Relaxed structures from a DFT study of the step Ge-H* + HfCl4 → Ge-HfCl3* + HCl on Ge(111), with one H on each top Ge atom

They can include metastable forms, forms that only their symmetry keeps from distorting, and reference structures, such as a clean host or a free molecule. Many lattices were held, and may come from another functional. Learned potentials proposed many of the starting structures, and made any amorphous part.

A slab (54 Ge and 18 H atoms), relaxed in rev-vdW-DF2 with the first 27 atoms held:
72
Lattice="11.9997 0 0 -5.9999 10.3921 0 0 0 20" pbc="T T F"
H 0 0 4.75
H 4 0 4.75
H 8 0 4.75
H -2 3.464 4.75
H 2 3.464 4.75
H 6 3.464 4.75
H -4 6.928 4.75
H 0 6.928 4.75
H 4 6.928 4.75
Ge 0 0 6.291
Ge 4 0 6.291
Ge 8 0 6.291
Ge -2 3.464 6.291
Ge 2 3.464 6.291
Ge 6 3.464 6.291
Ge -4 6.928 6.291
Ge 0 6.928 6.291
Ge 4 6.928 6.291
Ge 0 2.309 7.108
Ge 4 2.309 7.108
Ge 8 2.309 7.108
Ge -2 5.773 7.108
Ge 2 5.773 7.108
Ge 6 5.773 7.108
Ge -4 9.237 7.108
Ge 0 9.237 7.108
Ge 4 9.237 7.108
Ge 0.004 2.307 9.583
Ge 4.003 2.308 9.583
Ge 8.003 2.307 9.584
Ge -1.996 5.771 9.583
Ge 2.003 5.772 9.583
Ge 6.004 5.771 9.583
Ge -3.997 9.235 9.583
Ge 0.003 9.235 9.584
Ge 4.004 9.235 9.584
Ge 2.005 1.151 10.443
Ge 6.005 1.151 10.442
Ge 10.005 1.152 10.442
Ge 0.006 4.616 10.442
Ge 4.005 4.616 10.442
Ge 8.005 4.616 10.442
Ge -1.995 8.079 10.442
Ge 2.005 8.08 10.442
Ge 6.005 8.079 10.442
Ge 2.002 1.154 12.918
Ge 6.002 1.154 12.917
Ge 10.002 1.153 12.917
Ge 0.003 4.617 12.918
Ge 4.002 4.618 12.918
Ge 8.003 4.622 12.919
Ge -2.001 8.079 12.918
Ge 2.004 8.082 12.918
Ge 6.008 8.078 12.918
Ge -1.996 3.462 13.74
Ge 2.004 3.462 13.741
Ge 6.004 3.463 13.74
Ge -3.994 6.925 13.735
Ge 0.004 6.926 13.74
Ge 4.006 6.926 13.74
Ge -5.996 10.389 13.74
Ge -1.996 10.389 13.74
Ge 2.004 10.39 13.74
H -1.99 3.458 15.313
H 2.01 3.459 15.314
H 6.009 3.458 15.313
H -3.989 6.923 15.295
H 0.009 6.923 15.313
H 4.01 6.922 15.314
H -5.991 10.387 15.313
H -1.99 10.387 15.313
H 2.009 10.388 15.314

A slab (54 Ge and 18 H atoms), relaxed in PBEsol with the first 27 atoms held:
72
Lattice="11.9997 0 0 -5.9999 10.3921 0 0 0 20" pbc="T T F"
H 0 0 4.75
H 4 0 4.75
H 8 0 4.75
H -2 3.464 4.75
H 2 3.464 4.75
H 6 3.464 4.75
H -4 6.928 4.75
H 0 6.928 4.75
H 4 6.928 4.75
Ge 0 0 6.291
Ge 4 0 6.291
Ge 8 0 6.291
Ge -2 3.464 6.291
Ge 2 3.464 6.291
Ge 6 3.464 6.291
Ge -4 6.928 6.291
Ge 0 6.928 6.291
Ge 4 6.928 6.291
Ge 0 2.309 7.108
Ge 4 2.309 7.108
Ge 8 2.309 7.108
Ge -2 5.773 7.108
Ge 2 5.773 7.108
Ge 6 5.773 7.108
Ge -4 9.237 7.108
Ge 0 9.237 7.108
Ge 4 9.237 7.108
Ge 0.005 2.307 9.558
Ge 4.004 2.307 9.558
Ge 8.004 2.306 9.558
Ge -1.996 5.77 9.558
Ge 2.004 5.771 9.558
Ge 6.005 5.77 9.558
Ge -3.996 9.235 9.558
Ge 0.005 9.234 9.558
Ge 4.005 9.235 9.559
Ge 2.006 1.151 10.391
Ge 6.005 1.151 10.39
Ge 10.006 1.151 10.39
Ge 0.006 4.615 10.39
Ge 4.006 4.616 10.39
Ge 8.006 4.615 10.391
Ge -1.995 8.079 10.39
Ge 2.006 8.079 10.391
Ge 6.006 8.079 10.391
Ge 2.003 1.154 12.845
Ge 6.002 1.153 12.845
Ge 10.003 1.153 12.845
Ge 0.003 4.617 12.844
Ge 4.003 4.618 12.844
Ge 8.002 4.62 12.845
Ge -2 8.08 12.844
Ge 2.002 8.081 12.846
Ge 6.006 8.079 12.845
Ge -1.996 3.462 13.642
Ge 2.005 3.462 13.642
Ge 6.004 3.462 13.642
Ge -3.995 6.925 13.637
Ge 0.003 6.925 13.642
Ge 4.005 6.926 13.642
Ge -5.994 10.389 13.642
Ge -1.996 10.388 13.642
Ge 2.004 10.39 13.642
H -1.991 3.46 15.206
H 2.008 3.46 15.207
H 6.008 3.46 15.206
H -3.991 6.923 15.189
H 0.006 6.923 15.206
H 4.01 6.923 15.207
H -5.991 10.387 15.206
H -1.992 10.386 15.207
H 2.008 10.389 15.207

A slab (3 Cl, 54 Ge, 17 H and 1 Hf atoms), relaxed in r2SCAN+rVV10 with the first 27 atoms held:
75
Lattice="11.9997 0 0 -5.9999 10.3921 0 0 0 22" pbc="T T F"
H 0 0 4.75
H 4 0 4.75
H 8 0 4.75
H -2 3.464 4.75
H 2 3.464 4.75
H 6 3.464 4.75
H -4 6.928 4.75
H 0 6.928 4.75
H 4 6.928 4.75
Ge 0 0 6.291
Ge 4 0 6.291
Ge 8 0 6.291
Ge -2 3.464 6.291
Ge 2 3.464 6.291
Ge 6 3.464 6.291
Ge -4 6.928 6.291
Ge 0 6.928 6.291
Ge 4 6.928 6.291
Ge 0 2.309 7.108
Ge 4 2.309 7.108
Ge 8 2.309 7.108
Ge -2 5.773 7.108
Ge 2 5.773 7.108
Ge 6 5.773 7.108
Ge -4 9.237 7.108
Ge 0 9.237 7.108
Ge 4 9.237 7.108
Ge 8 2.313 9.549
Ge -0.002 9.235 9.549
Ge 4.005 9.235 9.548
Ge 0.003 2.31 9.551
Ge 3.999 2.31 9.551
Ge -1.998 5.772 9.554
Ge 2.001 5.771 9.551
Ge 6 5.772 9.554
Ge -3.999 9.237 9.554
Ge 2.003 1.153 10.379
Ge 6.004 1.152 10.357
Ge 10.001 1.153 10.355
Ge 0.003 4.617 10.38
Ge 4.003 4.617 10.379
Ge 8.002 4.623 10.381
Ge -2.002 8.078 10.381
Ge 2.003 8.083 10.356
Ge 6.007 8.079 10.38
Ge 6.008 1.149 12.793
Ge 2.004 1.151 12.826
Ge 9.999 1.152 12.791
Ge 0.004 4.616 12.827
Ge 4.005 4.617 12.826
Ge 8.003 4.63 12.833
Ge -2.008 8.074 12.833
Ge 2.003 8.084 12.792
Ge 6.013 8.076 12.832
Ge 4.015 0.001 13.597
Ge 11.993 0.003 13.596
Ge 2.006 3.461 13.609
Ge 6.006 3.45 13.597
Ge 10.003 3.452 13.597
Ge 0.013 6.932 13.597
Ge 3.995 6.932 13.597
Ge 2.006 10.388 13.586
Ge -3.998 6.927 13.718
H 4.055 0.025 15.145
H 11.957 0.027 15.145
H 6.006 3.402 15.145
H 10.008 3.403 15.146
H 0.058 6.951 15.145
H 3.957 6.951 15.146
H 2.01 10.387 15.137
H 2.009 3.459 15.161
Hf -3.991 6.923 16.403
Cl -2.078 5.824 17.049
Cl -3.996 9.13 17.049
Cl 6.1 5.817 17.05

A slab (3 Cl, 54 Ge, 17 H and 1 Hf atoms), relaxed in rev-vdW-DF2 with the first 27 atoms held:
75
Lattice="11.9997 0 0 -5.9999 10.3921 0 0 0 22" pbc="T T F"
H 0 0 4.75
H 4 0 4.75
H 8 0 4.75
H -2 3.464 4.75
H 2 3.464 4.75
H 6 3.464 4.75
H -4 6.928 4.75
H 0 6.928 4.75
H 4 6.928 4.75
Ge 0 0 6.291
Ge 4 0 6.291
Ge 8 0 6.291
Ge -2 3.464 6.291
Ge 2 3.464 6.291
Ge 6 3.464 6.291
Ge -4 6.928 6.291
Ge 0 6.928 6.291
Ge 4 6.928 6.291
Ge 0 2.309 7.108
Ge 4 2.309 7.108
Ge 8 2.309 7.108
Ge -2 5.773 7.108
Ge 2 5.773 7.108
Ge 6 5.773 7.108
Ge -4 9.237 7.108
Ge 0 9.237 7.108
Ge 4 9.237 7.108
Ge 0.006 2.311 9.585
Ge 3.998 2.311 9.584
Ge 8.003 2.315 9.583
Ge -1.997 5.771 9.589
Ge 2.002 5.767 9.585
Ge 6.002 5.771 9.589
Ge -3.997 9.237 9.589
Ge -0.004 9.232 9.583
Ge 4.011 9.232 9.582
Ge 6.005 1.151 10.421
Ge 10.003 1.151 10.423
Ge 2.005 8.082 10.422
Ge 2.004 1.152 10.454
Ge 0.004 4.616 10.455
Ge 4.004 4.616 10.454
Ge 8.004 4.624 10.459
Ge -2.002 8.076 10.459
Ge 6.011 8.076 10.458
Ge 6.011 1.148 12.886
Ge 2.005 1.15 12.934
Ge 10.001 1.15 12.887
Ge 0.005 4.615 12.936
Ge 4.006 4.616 12.934
Ge 8.005 4.639 12.948
Ge -2.014 8.068 12.948
Ge 2.006 8.084 12.887
Ge 6.027 8.067 12.946
Ge 4.02 0.001 13.736
Ge 11.992 0.001 13.736
Ge 6.009 3.446 13.736
Ge 10.004 3.447 13.738
Ge 0.018 6.932 13.737
Ge 3.996 6.933 13.737
Ge 2.007 10.388 13.719
Ge 2.008 3.459 13.756
Ge -3.993 6.924 13.885
H 4.071 0.037 15.306
H 11.948 0.037 15.306
H 6.003 3.382 15.306
H 10.016 3.385 15.308
H 2.012 3.457 15.329
H 0.079 6.954 15.307
H 3.945 6.954 15.307
H 2.01 10.386 15.292
Hf -3.986 6.921 16.58
Cl -2.056 5.819 17.203
Cl 6.094 5.801 17.199
Cl -3.998 9.145 17.197

A slab (3 Cl, 54 Ge, 17 H and 1 Hf atoms), relaxed in PBEsol with the first 27 atoms held:
75
Lattice="11.9997 0 0 -5.9999 10.3921 0 0 0 22" pbc="T T F"
H 0 0 4.75
H 4 0 4.75
H 8 0 4.75
H -2 3.464 4.75
H 2 3.464 4.75
H 6 3.464 4.75
H -4 6.928 4.75
H 0 6.928 4.75
H 4 6.928 4.75
Ge 0 0 6.291
Ge 4 0 6.291
Ge 8 0 6.291
Ge -2 3.464 6.291
Ge 2 3.464 6.291
Ge 6 3.464 6.291
Ge -4 6.928 6.291
Ge 0 6.928 6.291
Ge 4 6.928 6.291
Ge 0 2.309 7.108
Ge 4 2.309 7.108
Ge 8 2.309 7.108
Ge -2 5.773 7.108
Ge 2 5.773 7.108
Ge 6 5.773 7.108
Ge -4 9.237 7.108
Ge 0 9.237 7.108
Ge 4 9.237 7.108
Ge 0.003 2.311 9.56
Ge 3.999 2.31 9.56
Ge 8.001 2.312 9.56
Ge -1.999 5.773 9.562
Ge 2 5.77 9.56
Ge 6 5.772 9.562
Ge -3.999 9.238 9.562
Ge -0.002 9.235 9.56
Ge 4.006 9.234 9.56
Ge 2.002 1.154 10.399
Ge 6.003 1.153 10.379
Ge 10.003 1.152 10.38
Ge 0.002 4.617 10.4
Ge 4.002 4.617 10.399
Ge 8.002 4.622 10.402
Ge -2.002 8.079 10.402
Ge 2.004 8.081 10.379
Ge 6.009 8.078 10.402
Ge 6.008 1.15 12.825
Ge 10.003 1.15 12.826
Ge 2.006 8.083 12.826
Ge 2.005 1.152 12.855
Ge 0.005 4.616 12.856
Ge 4.005 4.616 12.854
Ge 8.005 4.634 12.866
Ge -2.01 8.071 12.866
Ge 6.023 8.07 12.865
Ge 4.014 -0.001 13.638
Ge 6.008 3.452 13.638
Ge 10.005 3.452 13.64
Ge 0.014 6.93 13.639
Ge 4.002 6.929 13.639
Ge 2.007 10.388 13.626
Ge 6 10.39 13.639
Ge 2.007 3.46 13.652
Ge -3.993 6.924 13.773
H 4.04 0.019 15.202
H 11.98 0.018 15.203
H 6.003 3.418 15.202
H 10.015 3.42 15.203
H 2.011 3.458 15.216
H 0.048 6.938 15.202
H 3.976 6.936 15.203
H 2.01 10.386 15.191
Hf -3.983 6.922 16.456
Cl -2.067 5.84 17.102
Cl 6.119 5.807 17.101
Cl -4.003 9.124 17.097
